Relaxed structures: P63/mcm Ta5N6(0001) on Im-3m W(111)

3 cells of Ta5N6(0001) on 4 of W(111), with [10-10] along [10-1]; the film is strained by −0.3% and −0.3% in the plane and +0.3% along its normal. The learned potential PET-MAD placed the film on the substrate, for up to three pairs of terminations. DFT then relaxed up to 6 Å on each side of the interface, with the rest of the substrate held and the rest of the film rigid, and the same atoms of each slab alone.

The interface (54 N, 45 Ta and 52 W atoms), relaxed in r2SCAN+rVV10:
151
Lattice="8.9346 0 0 -4.4673 7.7376 0 0 0 40.32" pbc="T T F"
W -2.229 3.865 6.727
W 2.238 3.865 6.727
W -4.463 7.734 6.727
W 0.005 7.734 6.727
W 2.24 1.286 7.457
W 6.708 1.286 7.457
W 0.007 5.154 7.457
W 4.474 5.154 7.457
W 0.004 2.573 8.244
W 4.471 2.573 8.244
W -2.229 6.442 8.244
W 2.238 6.442 8.244
W -2.23 3.867 9.214
W 2.238 3.867 9.214
W -4.463 7.735 9.214
W 0.004 7.735 9.214
W 2.237 1.288 10.13
W 6.704 1.288 10.13
W 0.003 5.157 10.13
W 4.47 5.157 10.13
W 0.002 2.579 11.04
W 4.469 2.579 11.04
W -2.232 6.447 11.04
W 2.235 6.447 11.04
W 0 0 11.963
W 4.467 0 11.963
W -2.234 3.869 11.963
W 2.234 3.869 11.963
W 2.247 1.291 12.901
W 6.691 1.288 12.873
W 0.008 5.166 12.898
W 4.465 5.154 12.886
W 0.015 2.581 13.727
W 4.464 2.577 13.802
W 2.235 6.438 13.797
W -2.215 6.455 13.785
W -2.232 3.87 14.663
W 2.243 3.87 14.719
W -4.464 7.731 14.663
W 0.007 7.737 14.721
W 6.683 1.267 15.536
W 4.483 5.153 15.592
W 2.289 1.289 15.662
W 0.042 5.18 15.658
W -0.005 2.562 16.309
W -2.235 6.436 16.43
W 4.5 2.597 16.549
W 2.266 6.458 16.544
W 0.062 0.032 17.352
W -2.16 3.878 17.353
W 2.447 3.982 17.467
W -0.21 7.594 17.603
Ta 6.538 1.173 18.265
Ta 4.789 5.323 18.494
Ta 0.332 2.741 18.791
N 3.276 4.446 19.488
N -2.547 4.464 19.468
N -4.119 7.136 19.472
N -0.996 7.123 19.48
N 1.892 1.938 19.679
N 4.967 1.862 19.659
N 0.369 4.496 19.676
N 1.902 7.241 19.681
N 7.822 1.885 19.818
Ta 3.377 1.057 20.809
Ta 0.428 6.226 20.81
Ta -2.539 6.26 20.797
Ta 4.882 3.597 20.861
Ta 3.321 6.242 20.874
Ta 0.433 0.997 21.003
Ta -1.161 3.672 20.985
Ta 1.914 3.691 20.954
Ta 6.353 1.102 21.056
N 3.42 4.512 22.218
N -2.625 4.564 22.207
N 4.867 7.018 22.225
N -1.089 7.074 22.169
N 1.893 1.944 22.289
N 4.82 1.946 22.277
N 0.377 4.508 22.283
N 1.884 7.045 22.295
N -1.077 1.942 22.36
Ta 4.837 0.176 23.412
Ta 4.859 5.362 23.449
Ta 7.827 0.188 23.491
Ta 0.388 2.787 23.504
Ta 3.383 2.776 23.484
Ta -1.091 5.407 23.457
N 6.349 1.035 24.753
N 0.364 1.082 24.755
N 3.4 1.081 24.756
N 1.882 3.614 24.753
N -1.067 3.66 24.756
N 4.831 3.661 24.755
N -2.586 6.193 24.753
N 0.364 6.241 24.755
N 3.4 6.239 24.756
Ta 1.88 1.884 26.092
Ta 4.899 1.946 26.094
Ta 7.802 1.948 26.095
Ta 0.431 4.526 26.094
Ta 3.334 4.527 26.095
Ta 6.348 4.463 26.092
Ta 1.88 7.042 26.092
Ta -4.036 7.105 26.094
Ta -1.133 7.107 26.095
N 6.352 1.033 27.434
N 0.365 1.084 27.435
N 3.399 1.085 27.433
N 1.885 3.612 27.434
N -1.068 3.664 27.433
N 4.833 3.663 27.435
N -2.583 6.191 27.434
N 0.365 6.242 27.435
N 3.399 6.243 27.433
Ta 4.862 0.208 28.716
Ta 7.845 0.204 28.729
Ta 0.395 2.787 28.716
Ta 3.377 2.783 28.729
Ta -1.09 5.362 28.729
Ta 4.862 5.367 28.716
N -1.069 1.928 29.986
N 1.87 1.949 29.987
N 4.853 1.905 29.986
N -2.597 4.528 29.987
N 0.386 4.484 29.986
N 3.398 4.508 29.986
N -1.07 7.087 29.986
N 1.87 7.107 29.987
N 4.853 7.063 29.986
Ta 0.409 1.013 31.31
Ta 3.32 1.08 31.309
Ta 6.39 1.107 31.311
Ta 4.877 3.593 31.31
Ta -1.147 3.659 31.309
Ta 1.923 3.686 31.311
Ta 0.409 6.172 31.31
Ta 3.32 6.238 31.309
Ta -2.545 6.266 31.311
N -1.041 1.945 32.667
N 4.849 1.871 32.667
N 1.843 1.964 32.659
N 0.382 4.45 32.667
N 3.426 4.525 32.667
N 6.31 4.543 32.659
N 4.849 7.029 32.667
N -1.041 7.104 32.667
N 1.843 7.122 32.659
Ta 4.866 0.207 33.581
Ta 0.398 2.786 33.581
Ta 4.866 5.365 33.581

The strained slab of P63/mcm Ta5N6(0001) alone (54 N and 45 Ta atoms), relaxed in r2SCAN+rVV10:
99
Lattice="8.9346 0 0 -4.4673 7.7376 0 0 0 28" pbc="T T F"
Ta 4.804 0.201 6.551
Ta 0.336 2.781 6.551
Ta 4.803 5.36 6.551
N -1.11 1.929 7.469
N 4.789 1.878 7.47
N 1.798 1.955 7.469
N 0.322 4.457 7.47
N 3.357 4.508 7.469
N 6.265 4.535 7.469
N 4.789 7.037 7.47
N -1.11 7.087 7.469
N 1.798 7.114 7.469
Ta 0.353 0.997 8.814
Ta 3.249 1.073 8.809
Ta 6.335 1.108 8.812
Ta 4.821 3.577 8.814
Ta -1.218 3.652 8.809
Ta 1.868 3.687 8.812
Ta 0.354 6.156 8.814
Ta 3.249 6.231 8.809
Ta -2.599 6.266 8.812
N 4.776 1.894 10.149
N 7.809 1.926 10.144
N 0.309 4.473 10.149
N 3.341 4.505 10.144
N -1.126 7.084 10.144
N 4.776 7.052 10.149
N 1.807 1.955 10.153
N 6.274 4.534 10.153
N 1.807 7.113 10.153
Ta 4.789 0.203 11.375
Ta 7.782 0.214 11.414
Ta 0.322 2.782 11.375
Ta 3.315 2.793 11.414
Ta -1.152 5.372 11.414
Ta 4.789 5.361 11.375
N 6.29 1.032 12.659
N 0.305 1.079 12.66
N 3.342 1.078 12.662
N 1.823 3.611 12.659
N -1.126 3.657 12.662
N 4.773 3.658 12.66
N -2.644 6.19 12.659
N 0.305 6.237 12.66
N 3.342 6.236 12.662
Ta 1.822 1.881 13.998
Ta 4.84 1.944 14
Ta 7.743 1.945 14.001
Ta 0.373 4.523 14
Ta 3.276 4.524 14.001
Ta 6.289 4.46 13.998
Ta 1.822 7.039 13.998
Ta -4.095 7.102 14
Ta -1.192 7.104 14.001
N 6.293 1.03 15.34
N 0.307 1.081 15.341
N 3.34 1.082 15.339
N 1.826 3.609 15.34
N -1.127 3.661 15.339
N 4.774 3.66 15.341
N -2.641 6.188 15.34
N 0.307 6.24 15.341
N 3.34 6.24 15.339
Ta 4.804 0.205 16.621
Ta 7.786 0.201 16.634
Ta 0.336 2.784 16.621
Ta 3.319 2.78 16.634
Ta -1.149 5.359 16.634
Ta 4.804 5.364 16.621
N 1.812 1.946 17.893
N 4.794 1.902 17.892
N 7.806 1.925 17.892
N 0.327 4.481 17.892
N 3.339 4.505 17.892
N 6.279 4.525 17.893
N -1.128 7.084 17.892
N 1.812 7.104 17.893
N 4.794 7.06 17.892
Ta 0.351 1.01 19.215
Ta 3.261 1.077 19.215
Ta 6.331 1.104 19.217
Ta 4.818 3.59 19.215
Ta -1.206 3.656 19.215
Ta 1.864 3.683 19.217
Ta 0.351 6.169 19.215
Ta 3.261 6.235 19.215
Ta -2.603 6.263 19.217
N -1.099 1.942 20.572
N 4.791 1.868 20.572
N 1.784 1.961 20.565
N 0.323 4.447 20.572
N 3.368 4.522 20.572
N 6.251 4.54 20.565
N 4.791 7.026 20.572
N -1.1 7.101 20.572
N 1.784 7.119 20.565
Ta 4.807 0.204 21.487
Ta 0.34 2.783 21.487
Ta 4.807 5.362 21.487
